Relaxed structures: amorphous SiO2/HfO2 with an oxide layer of 75% Al and 25% Mg

Each slab has the added oxide between SiO2 below and HfO2 above. Learned potentials melted, quenched and relaxed it. DFT then relaxed only its middle, for up to 12 steps.

A slab (Al6Hf24Mg2O107Si24), relaxed in r2SCAN:
163
Lattice="10.5 0 0 0 10.5 0 0 0 28" pbc="T T F"
O 4.412 6.795 5.084
O 7.144 5.593 5.185
O 6.762 8.245 5.223
O 9.366 8.758 5.232
O 7.743 0.365 5.418
O 1.712 7.989 5.414
O 1.966 5.513 5.62
Si 6.051 6.814 5.599
O 9.973 4.476 5.666
Si 2.872 6.86 5.804
Si 7.913 9.271 5.812
O 7.751 3.126 5.963
Si 8.308 4.665 5.989
O 5.55 1.588 6.093
Si 0.274 8.526 6.052
Si 7.18 1.645 6.293
Si 0.908 4.649 6.525
O 0.64 10.018 6.543
O 3.124 0.401 6.644
O 1.903 3.441 7.048
Si 4.538 0.977 7.211
O 5.881 6.712 7.211
O 10.245 7.582 7.251
O 8.402 5.485 7.386
O 3.268 7.054 7.382
Si 1.796 0.036 7.514
O 7.734 9.245 7.461
O 4.245 4.676 7.586
O 7.498 1.3 7.871
O 0.429 5.288 7.958
Si 4.544 6.226 7.969
Si 9.655 6.299 8.036
Si 3.195 3.532 8.06
O 5.365 10.351 8.062
O 4.045 2.17 8.169
O 1.057 1.199 8.408
Si 6.973 10.341 8.42
O 2.264 9.379 8.559
O 2.648 4.042 9.508
O 4.561 6.407 9.537
O 9.258 6.631 9.536
Si 0.729 1.097 9.991
O 6.743 7.821 10.015
O 7.266 10.449 10.007
Si 2.626 9.061 10.093
O 9.753 0.615 10.246
O 4.215 8.877 10.294
Si 5.23 7.584 10.423
Al 8.289 7.388 10.724
O 1.056 2.459 10.761
O 1.778 10.444 10.807
Si 2.464 3.319 10.935
O 1.876 7.864 10.863
Si 8.534 10.369 11.038
O 3.773 2.447 11.194
O 8.913 8.87 11.334
O 6.044 4.267 11.891
O 5.244 6.91 11.886
O 10.341 6.837 12.122
Al 5.05 2.842 12.28
O 2.114 4.179 12.286
Si 1.263 7.56 12.349
O 8.372 0.684 12.42
O 7.82 6.295 12.36
Si 6.166 5.739 12.525
Si 1.86 10.394 12.611
O 3.37 9.962 12.68
O 5.615 1.368 13.023
O 0.967 9.067 13.044
O 1.336 1.264 13.179
Si 9.342 6.187 13.257
O 2.235 6.736 13.342
O 9.809 4.663 13.355
Hf 0.624 3.197 13.603
Al 4.763 10.414 13.572
O 4.338 3.375 13.847
Si 8.659 0.946 13.982
Hf 3.248 5.088 13.993
O 5.365 5.739 13.95
O 5.708 9.026 14.026
O 9.531 2.252 14.245
O 9.363 7.082 14.559
O 7.317 1.08 14.882
O 9.299 10.279 14.909
O 1.853 3.949 14.959
O 4.253 0.55 15.127
Hf 5.529 2.178 15.103
Mg 10.298 8.654 15.15
O 6.596 3.966 15.488
Si 5.649 8.502 15.517
Al 5.711 5.517 15.727
O 6.532 7.135 15.693
O 3.839 5.5 15.974
O 4.219 8.396 16.312
O 1.291 8.696 16.564
Hf 8.09 0.17 16.702
Mg 2.979 0.657 16.673
O 4.235 2.488 16.698
O 6.446 9.393 16.678
O 9.043 8.824 16.931
O 6.777 1.877 17.021
O 1.561 2.021 17.032
O 8.879 5.395 16.966
O 1.459 5.561 17.102
Hf 2.593 3.741 17.166
Hf 2.653 7.231 17.168
Hf 7.676 3.78 17.287
Hf 7.993 7.15 17.365
O 6.285 5.452 17.484
O 9.578 0.607 17.916
O 9.541 3.305 18.114
O 4.139 0.213 18.226
Hf 0.187 9.067 18.347
Hf 10.429 5.221 18.389
Al 0.333 1.869 18.461
Hf 5.304 1.929 18.467
O 4.217 7.07 18.509
Hf 5.287 9.064 18.462
O 4.062 4.014 18.599
O 9.606 7.119 18.631
Al 5.022 5.479 18.774
O 1.307 0.213 18.903
O 6.622 0.183 18.89
O 1.382 3.712 18.884
O 1.636 7.58 18.853
O 6.805 7.604 18.87
O 6.699 3.527 18.967
O 0.256 2.002 20.502
O 5.502 2.003 20.526
O 0.254 5.501 20.502
O 5.501 5.503 20.525
O 0.254 9.001 20.502
O 5.501 9.002 20.526
O 2.784 1.995 20.711
O 8.029 2.005 20.71
O 2.783 5.497 20.709
O 8.028 5.502 20.71
O 2.783 8.998 20.712
O 8.026 9.003 20.712
Hf 1.669 0.247 20.99
Hf 6.913 0.253 21.007
Hf 1.669 3.746 20.987
Hf 6.913 3.752 21.008
Hf 1.668 7.248 20.987
Hf 6.913 7.251 21.008
Hf 4.249 1.996 22.109
Hf 9.506 2.002 22.09
Hf 4.248 5.497 22.107
Hf 9.506 5.5 22.089
Hf 4.249 8.996 22.109
Hf 9.505 9.001 22.09
O 3.1 0.246 22.53
O 0.296 0.251 22.458
O 5.544 0.25 22.482
O 8.358 0.254 22.525
O 0.299 3.748 22.458
O 3.101 3.747 22.525
O 5.544 3.75 22.483
O 8.359 3.753 22.526
O 3.101 7.246 22.525
O 5.544 7.248 22.482
O 0.298 7.252 22.457
O 8.359 7.251 22.524

A slab (Al6Hf24Mg2O107Si24), relaxed in r2SCAN:
163
Lattice="10.5 0 0 0 10.5 0 0 0 28" pbc="T T F"
O 4.008 6.889 5.24
O 0.987 2.714 5.378
O 1.86 5.415 5.367
O 1.375 8.033 5.424
O 0.278 0.039 5.571
O 5.607 4.732 5.611
O 6.736 7.254 5.625
Si 2.464 6.873 5.837
O 9.162 8.438 5.778
Si 5.41 6.345 5.934
O 5.872 1.86 5.961
Si 0.933 4.253 6
O 9.908 4.815 6.105
Si 0.179 8.973 6.077
Si 1.073 1.298 6.23
O 6.916 9.828 6.224
Si 6.163 3.413 6.428
O 7.766 3.491 6.446
Si 7.649 8.38 6.416
O 2.594 0.757 6.451
Si 6.219 0.589 6.958
Si 8.824 4.387 7.246
O 1.383 4.031 7.529
O 5.21 6.527 7.533
O 2.664 7.051 7.457
O 4.829 0.07 7.654
O 0.377 8.959 7.676
O 0.527 1.597 7.76
Si 3.307 0.58 7.906
O 5.564 3.476 7.928
O 8.032 5.595 7.926
O 7.77 8.082 8.026
O 7.292 1.156 8.07
Si 3.836 6.4 8.384
O 3.392 2.081 8.529
Si 0.557 3.048 8.508
O 9.531 3.603 8.486
O 3.46 4.846 8.507
Si 4.21 3.451 8.792
O 2.446 10.055 8.868
Si 8.024 6.81 9.007
Si 1.145 9.12 9.072
Si 7.349 1.2 9.652
O 1.381 7.695 9.816
O 4.181 6.978 9.855
O 9.341 7.037 9.919
O 6.805 6.489 10.034
O 0.126 9.841 10.049
O 0.991 3.041 10.107
O 6.653 2.525 10.191
O 6.417 10.499 10.202
O 8.822 1.095 10.257
O 4.398 3.592 10.392
Si 5.482 6.938 10.826
Si 0.242 7.014 10.782
O 0.57 5.442 10.864
Si 9.489 10.326 11.025
Si 5.366 2.577 11.159
O 8.297 9.224 11.335
Si 0.806 3.984 11.444
O 5.673 8.416 11.433
Si 6.724 9.616 11.507
O 4.589 1.28 11.731
O 5.199 6.106 12.207
O 0.309 7.641 12.275
O 10.129 0.251 12.396
O 10.061 3.561 12.453
O 2.084 4.073 12.473
O 5.97 3.079 12.553
O 6.547 10.3 12.978
Al 4.358 7.001 13.533
Hf 5.231 1.408 13.634
Mg 5.678 4.595 13.569
O 2.944 8.041 13.641
Si 8.996 3.403 13.653
O 8.357 1.957 13.761
O 7.887 4.657 13.76
Al 1.231 7.606 13.776
Al 9.302 0.477 13.863
Si 2.246 4.724 13.985
O 3.768 5.363 14.142
O 3.319 0.809 14.214
O 1.197 5.916 14.32
O 5.561 8.003 14.335
Mg 3.918 9.384 14.741
O 0.347 0.826 14.757
Al 1.944 1.661 14.788
Al 6.819 9.258 14.754
O 8.541 9.743 14.812
O 5.229 3.056 14.913
O 1.9 3.421 14.952
O 5.599 0.049 15.183
O 9.598 3.724 15.267
Al 8.314 4.996 15.415
O 0.755 8.38 15.447
O 8.862 6.248 16.445
O 7.029 4.645 16.503
Hf 0.269 10.258 16.518
O 1.688 1.506 16.593
O 6.823 8.864 16.668
O 3.942 9.189 16.685
O 6.811 1.645 16.839
Hf 5.511 3.33 16.817
Hf 0.119 7.042 16.933
Hf 0.391 3.184 16.98
O 0.93 5.104 17.12
Hf 5.632 10.461 17.218
O 9.711 1.29 17.373
O 4.325 1.723 17.39
O 4.044 4.523 17.441
O 9.696 8.882 17.528
O 1.72 7.184 18.131
O 1.635 10.065 18.173
Hf 7.889 8.443 18.31
Hf 2.715 1.314 18.37
Hf 8.006 1.833 18.369
Hf 7.943 5.24 18.359
Hf 2.609 5.271 18.416
Hf 3.168 8.538 18.357
O 9.455 3.519 18.532
O 1.849 3.177 18.557
O 6.779 3.461 18.727
O 6.867 6.795 18.696
O 7.225 10.392 18.712
O 9.515 6.718 18.827
O 4.067 6.817 18.914
O 4.296 10.276 18.935
O 3.153 1.581 20.488
O 8.403 1.584 20.476
O 3.153 5.08 20.488
O 8.407 5.086 20.473
O 3.149 8.588 20.488
O 8.403 8.595 20.474
O 0.435 1.585 20.679
O 5.681 1.582 20.682
O 0.435 5.082 20.675
O 5.681 5.085 20.674
O 0.432 8.586 20.681
O 5.679 8.585 20.675
Hf 4.567 3.333 20.968
Hf 9.82 3.333 20.959
Hf 4.566 6.834 20.968
Hf 9.822 6.834 20.957
Hf 4.564 10.334 20.971
Hf 9.818 10.337 20.961
Hf 1.904 1.582 22.074
Hf 7.158 1.583 22.064
Hf 1.903 5.08 22.072
Hf 7.157 5.085 22.058
Hf 1.902 8.584 22.074
Hf 7.156 8.585 22.06
O 3.201 3.329 22.444
O 8.451 3.335 22.429
O 3.201 6.832 22.444
O 8.454 6.837 22.426
O 3.2 10.333 22.449
O 8.452 10.337 22.437
O 0.756 3.334 22.495
O 6.011 3.337 22.489
O 0.759 6.831 22.49
O 6.012 6.836 22.488
O 0.757 10.335 22.495
O 6.01 10.332 22.493

A slab (Al6Hf24Mg2O107Si24), relaxed in r2SCAN:
163
Lattice="10.5 0 0 0 10.5 0 0 0 28" pbc="T T F"
O 7.545 0.778 5.095
O 10.329 0.141 5.211
O 1.851 8.677 5.323
O 4.796 1.503 5.439
O 2.401 5.958 5.541
O 2.276 0.732 5.589
O 6.737 3.185 5.607
Si 8.825 0.057 5.824
O 4.416 7.71 5.824
O 8.548 8.969 5.819
Si 6.364 1.635 5.852
Si 1.202 10.078 5.917
O 6.147 5.694 6.019
Si 2.773 7.508 5.976
O 2.776 3.269 6.099
Si 3.366 1.736 6.206
Si 2.027 4.667 6.509
O 0.393 4.509 6.555
Si 6.69 4.343 6.72
O 9.346 6.672 6.76
Si 5.548 6.995 6.781
Si 8.456 7.984 7.084
O 8.212 4.478 7.262
O 6.854 7.806 7.293
O 8.913 0.657 7.356
O 6.475 1.238 7.434
Si 9.656 5.201 7.371
O 0.888 9.844 7.507
O 2.497 7.604 7.576
O 3.584 1.217 7.722
O 5.593 3.934 7.862
O 2.55 5.073 7.997
O 4.798 6.534 8.141
Si 7.773 1.135 8.418
O 9.142 8.653 8.389
Si 3.217 6.475 8.487
Si 0.05 9.358 8.809
O 10.115 5.268 8.918
Si 3.528 1.231 9.319
O 8.353 2.351 9.276
Si 5.074 3.767 9.39
O 7.518 10.295 9.448
O 10.21 0.234 9.637
O 3.856 2.766 9.573
O 0.999 8.558 9.807
O 4.618 0.17 9.86
O 4.542 5.157 10.046
O 2.733 6.834 10.013
O 2.132 0.952 10.064
O 6.175 3.033 10.285
Si 9.247 5.75 10.272
O 8.457 7.181 10.272
Si 7.728 8.902 10.413
Si 7.734 3.056 10.603
O 8.175 4.597 10.635
Si 0.651 1.003 10.718
O 6.134 8.613 10.755
O 0.224 2.596 10.924
O 2.297 4.247 10.863
Si 2.1 8.059 10.914
Si 4.891 9.652 11.097
O 3.426 8.928 11.325
Si 3.634 4.989 11.418
O 10.449 5.359 11.408
Si 0.882 3.943 11.513
O 8.647 9.311 11.662
O 7.873 2.261 12.01
O 0.562 0.234 12.118
O 1.02 7.944 12.205
O 4.703 4.125 12.253
O 5.425 0.043 12.369
O 3.054 6.156 12.438
Al 10.189 9.278 12.52
O 1.208 3.933 13.105
Hf 6.712 1.241 13.231
Mg 0.838 6.128 13.174
Al 5.746 4.471 13.588
O 7.164 5.308 13.978
Al 3.506 6.54 14.098
O 5.717 2.711 14.228
O 4.161 8.139 14.218
O 9.719 8.955 14.187
O 9.993 5.281 14.492
O 7.742 0.368 14.626
O 4.386 5.065 14.589
Hf 0.575 3.618 14.981
O 1.964 6.606 14.993
Al 8.391 5.729 15.085
O 9.749 2.274 15.158
Al 8.14 9.006 15.216
O 2.312 2.304 15.388
Hf 4.085 3.152 15.471
Mg 0.453 8.113 15.481
O 6.414 8.605 15.451
Si 4.838 8.461 15.628
O 8.784 7.318 15.867
Hf 8.655 1.31 16.466
O 4.2 9.738 16.576
O 4.25 7.293 16.675
O 1.136 9.79 16.746
O 1.032 4.475 16.777
O 8.307 5.078 16.795
O 8.422 9.831 16.803
O 3.8 4.528 16.903
O 7.193 2.417 17.048
Hf 2.68 0.622 17.14
O 4.415 2.015 17.09
Hf 2.497 6.198 17.167
O 0.585 7.06 17.198
Al 9.411 6.375 17.494
O 9.592 2.445 18.009
Hf 7.832 3.804 18.294
O 2.228 2.256 18.355
Hf 0.696 3.544 18.524
Hf 4.093 3.467 18.535
O 6.19 7.679 18.478
Hf 4.466 8.651 18.505
Hf 0.622 8.783 18.511
Hf 7.678 8.995 18.54
O 2.594 7.644 18.598
O 9.251 7.679 18.652
O 5.962 4.341 18.851
O 9.615 4.991 18.905
O 2.683 10.198 18.89
O 2.501 4.866 18.965
O 9.651 10.145 19.031
O 5.994 10.164 18.982
O 0.794 3.721 20.609
O 4.295 3.721 20.606
O 7.798 3.723 20.604
O 0.787 8.972 20.601
O 4.296 8.971 20.601
O 7.806 8.973 20.601
O 0.794 0.999 20.796
O 4.295 0.996 20.797
O 7.797 0.999 20.793
O 0.793 6.247 20.797
O 4.294 6.246 20.798
O 7.795 6.248 20.793
Hf 2.542 5.131 21.091
Hf 6.045 5.132 21.088
Hf 9.543 5.13 21.089
Hf 2.542 10.385 21.085
Hf 6.048 10.384 21.083
Hf 9.545 10.38 21.087
Hf 0.794 2.465 22.191
Hf 4.296 2.468 22.188
Hf 7.797 2.466 22.187
Hf 0.792 7.719 22.186
Hf 4.295 7.718 22.185
Hf 7.797 7.718 22.184
O 2.545 1.319 22.612
O 6.046 1.319 22.611
O 9.545 1.315 22.614
O 2.545 3.761 22.564
O 6.047 3.76 22.559
O 9.541 3.758 22.563
O 2.543 6.572 22.613
O 6.045 6.571 22.612
O 9.542 6.567 22.613
O 2.541 9.011 22.553
O 6.047 9.011 22.553
O 9.546 9.01 22.564

A slab (Al6Hf24Mg2O107Si24), relaxed in r2SCAN:
163
Lattice="10.5 0 0 0 10.5 0 0 0 28" pbc="T T F"
O 6.318 6.711 5.145
O 3.939 5.173 5.168
O 8.316 8.392 5.324
O 1.421 1.264 5.399
O 9.181 1.003 5.465
O 1.202 4.577 5.464
O 3.978 0.631 5.6
O 5.67 9.144 5.632
O 0.269 9.429 5.6
O 8.992 4.563 5.662
O 10.44 6.802 5.671
O 6.534 1.057 5.824
Si 5.37 5.598 5.837
Si 6.825 8.054 5.907
Si 0.126 0.5 5.983
O 6.305 4.277 5.993
Si 9.786 8.22 6.03
Si 2.709 4.539 6.056
Si 10.389 5.257 6.144
Si 5.329 0.082 6.274
Si 2.78 1.459 6.268
O 3.137 3.019 6.353
Si 7.97 1.132 6.547
Si 7.769 4.099 6.652
O 8.038 2.604 7.182
O 4.993 6.322 7.238
O 2.613 5.385 7.44
O 7.034 8.044 7.535
O 0.086 0.824 7.595
O 9.595 8.329 7.646
O 8.042 10.459 7.659
O 2.591 0.856 7.769
O 10.423 5.112 7.779
O 5.168 0.045 7.897
O 7.86 4.992 8.001
Si 8.206 8.943 8.224
Si 3.793 6.082 8.281
Si 1.27 0.757 8.696
Si 9.235 4.966 8.871
O 3.225 7.298 9.178
O 4.538 5.109 9.386
Si 5.019 0.367 9.512
O 1.417 9.881 9.521
O 0.772 1.854 9.746
O 9.707 3.805 9.818
O 8.148 8.695 9.792
O 9.176 6.194 9.905
O 4.47 1.81 10.053
O 6.467 0.199 10.233
O 3.968 9.848 10.202
O 8.445 1.841 10.423
O 1.24 6.216 10.419
Si 9.944 2.423 10.508
Si 2.632 6.956 10.678
Si 2.456 9.757 10.764
Si 4.945 5.29 10.967
Si 10.283 6.296 11.093
Si 7.579 0.778 11.255
Si 8.627 8.65 11.316
O 6.265 6.093 11.371
Si 4.166 2.483 11.527
O 2.33 8.334 11.473
O 2.588 2.923 11.583
O 5.062 3.802 11.605
O 3.646 6.089 11.567
O 9.97 7.826 11.626
O 8.834 10.233 11.659
O 2.023 0.411 11.822
O 10.489 2.31 12.039
O 10.198 5.196 12.224
Si 1.536 1.907 12.257
O 7.525 8.344 12.479
O 7.019 1.065 12.725
O 4.375 1.515 12.853
Al 6.816 6.772 12.873
Mg 8.176 10.065 13.646
O 8.125 5.893 13.787
O 1.771 1.847 13.894
Al 9.797 5.381 13.889
Al 3.245 0.695 14.06
O 6.323 3.576 14.205
O 2.434 9.696 14.217
O 5.763 6.67 14.259
O 0.452 6.653 14.447
Hf 6.096 1.718 14.585
O 9.838 9.761 14.561
O 10.085 3.923 14.906
Hf 0.999 8.642 14.9
O 2.349 4.308 15.029
Al 1.161 3.077 15.085
O 7.663 0.637 15.215
Hf 6.716 5.207 15.154
O 4.401 0.901 15.337
Al 1.679 5.814 15.483
O 2.599 7.28 15.81
Hf 9.366 0.314 16.415
O 0.687 2.193 16.583
O 8.165 5.177 16.586
O 0.541 9.391 16.687
O 5.888 2.659 16.754
O 0.594 5.463 16.879
O 5.567 5.505 16.859
O 5.224 8.949 17.038
O 8.671 2.092 17.229
Hf 9.642 3.922 17.206
Hf 4.218 7.2 17.159
Mg 4.412 0.615 17.328
Al 4.535 3.901 17.524
O 8.234 9.929 17.626
O 3.417 2.558 17.759
O 3.329 5.245 17.754
O 2.721 0.13 18.186
O 7.926 7.382 18.348
Hf 1.684 1.919 18.424
Hf 6.996 2.299 18.427
O 2.774 7.658 18.442
Hf 6.706 8.971 18.433
Hf 7.058 5.681 18.454
Hf 1.371 9.168 18.511
Hf 1.596 5.851 18.559
O 5.863 0.519 18.823
O 8.25 3.999 18.783
O 0.273 0.423 18.942
O 0.566 3.842 18.859
O 5.467 7.204 18.944
O 5.628 3.879 18.961
O 0.335 7.4 19.004
O 1.533 2.129 20.596
O 6.784 2.129 20.598
O 1.534 5.638 20.593
O 6.784 5.634 20.597
O 1.535 9.136 20.595
O 6.784 9.135 20.597
O 4.256 2.139 20.791
O 9.506 2.14 20.791
O 4.257 5.638 20.792
O 9.505 5.638 20.79
O 4.256 9.137 20.79
O 9.508 9.137 20.791
Hf 0.122 0.388 21.078
Hf 5.372 0.388 21.08
Hf 0.119 3.89 21.08
Hf 5.371 3.889 21.084
Hf 0.122 7.388 21.078
Hf 5.372 7.389 21.081
Hf 2.786 2.135 22.18
Hf 8.036 2.136 22.182
Hf 2.785 5.637 22.18
Hf 8.037 5.637 22.182
Hf 2.786 9.137 22.18
Hf 8.038 9.136 22.181
O 1.493 3.889 22.549
O 1.492 0.388 22.552
O 3.933 0.387 22.604
O 6.744 0.389 22.553
O 9.184 0.387 22.604
O 3.934 3.887 22.608
O 6.743 3.887 22.555
O 9.184 3.889 22.607
O 1.492 7.389 22.552
O 3.934 7.387 22.605
O 6.743 7.391 22.553
O 9.185 7.386 22.606

A slab (Al6Hf24Mg2O107Si24), relaxed in r2SCAN:
163
Lattice="10.5 0 0 0 10.5 0 0 0 28" pbc="T T F"
O 1.486 5.811 5.157
O 2.027 2.975 5.412
O 1.448 0.438 5.45
O 0.643 8.482 5.513
O 9.312 0.175 5.831
O 3.98 1.221 5.828
O 10.128 4.132 5.909
Si 1.259 4.335 5.87
O 6.756 0.891 5.993
Si 2.407 1.551 6.146
Si 1.515 7.2 6.066
O 5.111 9.277 6.074
Si 0.287 9.986 6.072
O 3.102 7.544 6.279
Si 5.26 0.381 6.399
Si 8.188 0.898 6.805
Si 4.492 8.036 6.957
O 8.543 2.497 7.132
O 7.865 5.227 7.086
Si 9.067 4.085 7.165
O 5.612 6.841 7.153
O 1.867 4.511 7.373
O 0.76 6.857 7.472
O 0.387 9.993 7.695
O 2.063 1.444 7.776
O 5.217 0.581 7.999
Si 6.961 6.324 7.951
O 8.077 10.421 8.15
Si 0.943 5.465 8.293
O 10.018 4.666 8.416
O 7.754 7.709 8.384
O 4.125 8.691 8.414
Si 0.948 0.635 8.697
O 10.251 1.679 9.106
Si 7.713 9.151 9.091
Si 4.861 9.972 9.107
O 6.594 5.485 9.286
O 1.57 5.689 9.751
O 6.248 9.425 9.752
O 8.186 3.376 9.924
O 1.677 0.168 10.069
Si 9.334 2.275 10.32
O 4.204 0.072 10.415
Si 7.021 4.42 10.434
O 8.618 9.058 10.402
O 5.625 3.645 10.79
O 8.479 1.073 10.954
O 3.283 2.166 11.112
Si 1.228 6.242 11.238
Si 2.728 0.604 11.27
O 1.809 7.738 11.426
O 10.356 2.79 11.472
O 10.13 6.046 11.46
Si 8.576 10.121 11.639
O 7.616 5.246 11.69
Si 4.582 2.88 11.763
Mg 5.516 0.013 12.127
O 1.972 5.399 12.409
O 9.926 9.697 12.39
O 1.507 0.976 12.53
Si 8.971 5.597 12.519
O 3.443 10.103 12.517
O 5.422 1.889 12.741
O 7.348 10.154 12.715
Si 0.385 2.164 12.88
O 3.949 3.845 12.909
Hf 2.742 8.238 13.144
O 8.797 6.975 13.416
Si 2.49 4.371 13.525
O 9.318 4.397 13.514
Al 9.764 8.448 13.485
O 4.155 7.019 13.592
O 1.358 3.206 13.684
O 9.732 1.534 13.84
O 0.852 7.912 13.992
Mg 2.526 0.579 14.307
O 5.789 4.982 14.531
O 6.417 7.573 14.613
Hf 5.279 3.07 14.707
Si 5.244 6.506 14.714
Hf 8.287 0.517 14.832
O 8.77 9.02 14.843
O 3.098 4.975 14.871
O 2.89 9.238 14.913
O 3.591 1.992 15.033
O 6.921 1.952 15.185
Al 9.683 4.576 15.211
Al 8.022 7.362 15.194
O 0.69 5.4 15.401
Al 0.749 7.073 15.503
O 8.439 5.718 15.749
O 4.674 6.666 16.317
O 1.631 0.472 16.479
O 9.236 0.888 16.579
O 9.727 3.432 16.567
O 10.017 7.619 16.584
O 4.582 3.616 16.688
O 2.074 7.313 16.683
Hf 2.909 5.376 16.844
O 7.075 10.076 16.781
O 4.221 0.225 16.894
O 1.938 3.648 16.922
Hf 2.769 9.279 16.927
Hf 3.021 2.002 17.043
O 7.441 7.473 17.114
O 7.387 3.906 17.234
Al 8.294 2.374 17.255
Al 7.972 5.585 17.468
Si 7.717 8.955 17.752
Hf 0.126 0.448 18.084
O 6.749 1.858 18.222
Hf 0.359 3.75 18.237
Hf 5.599 0.259 18.284
Hf 5.714 3.716 18.334
Hf 5.39 7.176 18.256
Hf 0.377 7.275 18.303
O 1.227 9.192 18.333
O 1.395 5.557 18.381
O 1.384 1.937 18.54
O 4.059 5.55 18.627
O 6.588 5.631 18.643
O 9.351 5.616 18.608
O 4.001 8.776 18.558
O 9.114 9.169 18.571
O 4.214 2.039 18.736
O 9.339 2.142 18.74
O 6.535 8.951 18.888
O 10.425 0.296 20.345
O 10.427 3.794 20.349
O 10.43 7.291 20.35
O 5.178 0.287 20.357
O 5.182 3.789 20.355
O 5.183 7.282 20.36
O 2.652 0.282 20.541
O 7.898 0.297 20.549
O 2.652 3.782 20.543
O 2.656 7.281 20.548
O 7.9 3.799 20.554
O 7.901 7.294 20.552
Hf 3.768 2.034 20.835
Hf 9.014 2.046 20.834
Hf 3.77 5.53 20.838
Hf 9.016 5.545 20.838
Hf 3.768 9.033 20.84
Hf 9.013 9.046 20.832
Hf 1.178 0.284 21.929
Hf 6.43 0.292 21.943
Hf 1.179 3.782 21.933
Hf 6.429 3.792 21.945
Hf 1.181 7.283 21.934
Hf 6.431 7.289 21.947
O 5.135 2.042 22.312
O 10.386 2.042 22.305
O 5.132 5.534 22.32
O 10.384 5.54 22.311
O 5.132 9.039 22.319
O 10.383 9.046 22.303
O 2.328 2.031 22.356
O 7.578 2.043 22.365
O 2.325 5.529 22.357
O 7.578 5.546 22.371
O 2.323 9.032 22.357
O 7.575 9.043 22.362

A slab (Al6Hf24Mg2O107Si24), relaxed in r2SCAN:
163
Lattice="10.5 0 0 0 10.5 0 0 0 29" pbc="T T F"
O 1.109 0.936 5.54
O 3.78 10.468 5.462
O 6.567 9.819 5.721
O 9.047 0.356 5.751
O 8.426 7.992 5.879
Si 2.573 0.771 6.221
Si 8.095 9.594 6.253
Si 10.237 1.318 6.375
O 10.096 2.97 6.386
O 6.473 6.124 6.377
Si 5.128 10.182 6.386
O 3.135 2.263 6.56
O 8.878 5.301 6.625
Si 7.968 6.648 6.735
O 5.051 3.951 6.905
O 5.435 1.147 7.068
Si 9.962 4.317 7.348
O 4.681 8.892 7.271
Si 4.541 2.48 7.356
Si 5.628 5.337 7.528
O 0.673 5.413 7.627
O 2.347 10.496 7.657
O 10.433 0.871 7.93
O 8.275 9.634 7.865
O 2.32 7.533 8.046
O 4.578 6.407 8.136
O 7.896 7.128 8.304
Si 3.906 7.888 8.285
Si 0.96 6.769 8.521
O 10.276 7.886 8.509
O 6.603 4.826 8.727
Si 1.273 0.52 8.761
O 9.624 3.639 8.795
Si 8.754 8.41 8.817
O 4.354 2.448 8.962
O 1.871 1.812 9.54
O 2.655 4.316 9.576
Si 3.098 2.797 9.91
O 4.052 8.157 9.889
O 0.934 9.966 9.92
O 1.014 6.408 10.061
Si 7.047 5.038 10.261
O 8.291 8.842 10.261
Si 9.72 3.837 10.427
O 8.658 5.071 10.539
Si 1.871 5.207 10.684
O 6.556 3.691 11.062
O 6.433 6.317 11.099
O 9.253 2.471 11.215
O 0.642 4.215 11.163
Si 3.524 7.604 11.35
O 3.432 2.79 11.499
O 3.032 6.007 11.49
Si 1.059 9.513 11.466
O 2.218 8.477 11.667
Si 8.649 9.058 11.806
O 10.214 8.787 11.955
O 8.312 0.112 12.176
O 1.251 0.294 12.447
Si 8.786 1.624 12.527
O 4.546 7.867 12.527
Si 6.93 6.626 12.647
O 7.886 7.926 12.646
Si 6.783 3.749 12.663
Si 3.96 2.594 13.01
O 7.553 5.122 13.047
O 7.567 2.456 13.239
O 4.268 1.05 13.254
O 5.272 3.641 13.283
O 9.877 1.531 13.726
Si 0.601 0.495 13.937
O 6.096 6.839 14.02
O 3.201 3.266 14.28
Al 4.369 7.597 14.287
O 3.095 9.05 14.478
Al 3.445 0.268 14.565
O 0.277 9.665 14.742
O 1.805 1.144 14.823
O 3.619 5.964 14.76
O 0.893 6.961 14.848
Al 4.482 4.415 15.008
Al 1.523 8.533 15.225
O 6.189 4.602 15.568
O 1.097 4.104 15.88
O 3.962 1.009 16.045
Hf 1.954 5.889 16.023
Hf 6.698 6.636 16.019
O 5.009 7.852 15.953
O 8.225 7.89 16.236
Hf 2.236 2.566 16.327
Mg 7.026 3.046 16.293
O 3.802 3.869 16.633
O 2.232 7.954 16.783
O 8.547 2.542 17.416
O 8.256 5.628 17.495
O 5.937 2.253 17.66
O 0.379 5.945 17.682
Hf 9.489 7.594 17.701
O 0.648 2.49 17.788
O 5.735 6.37 17.758
O 10.379 9.433 17.813
O 5.647 9.514 17.795
Hf 4.501 0.758 17.941
O 3.225 5.904 17.893
Hf 4.127 7.901 17.925
Hf 9.648 4.138 18.03
Mg 9.819 0.883 18.122
O 3.051 2.118 18.383
Al 3.967 4.249 18.42
O 3.121 9.849 18.362
O 8.041 7.754 19.101
O 8.125 0.535 19.162
Hf 1.4 9.336 19.244
Hf 7.099 2.285 19.268
Hf 6.911 5.875 19.255
Hf 1.691 6.023 19.34
Hf 6.847 9.401 19.344
Al 1.558 2.597 19.457
O 8.057 4.102 19.456
O 5.406 4.312 19.541
O 2.73 7.719 19.549
O 2.598 4.171 19.55
O 0.648 0.784 19.713
O 0.18 4.131 19.739
O 0.203 7.62 19.7
O 5.577 0.754 19.781
O 5.5 7.765 19.78
O 1.419 2.459 21.378
O 6.672 2.459 21.384
O 1.423 5.955 21.376
O 6.672 5.96 21.384
O 1.421 9.456 21.378
O 6.675 9.456 21.382
O 4.147 2.461 21.58
O 9.393 2.46 21.572
O 4.145 5.962 21.578
O 9.395 5.962 21.571
O 4.144 9.463 21.58
O 9.396 9.46 21.572
Hf 0.01 0.712 21.86
Hf 5.261 0.712 21.871
Hf 0.009 4.211 21.858
Hf 5.261 4.213 21.869
Hf 0.011 7.711 21.859
Hf 5.259 7.713 21.87
Hf 2.674 2.46 22.964
Hf 7.926 2.458 22.966
Hf 2.673 5.958 22.964
Hf 7.928 5.961 22.965
Hf 2.671 9.46 22.965
Hf 7.929 9.457 22.966
O 1.38 0.71 23.333
O 6.634 0.71 23.34
O 1.38 4.211 23.332
O 6.633 4.213 23.341
O 1.379 7.71 23.333
O 6.633 7.715 23.34
O 3.82 0.711 23.395
O 9.076 0.709 23.387
O 3.821 4.211 23.392
O 9.074 4.211 23.384
O 3.819 7.711 23.393
O 9.076 7.709 23.389
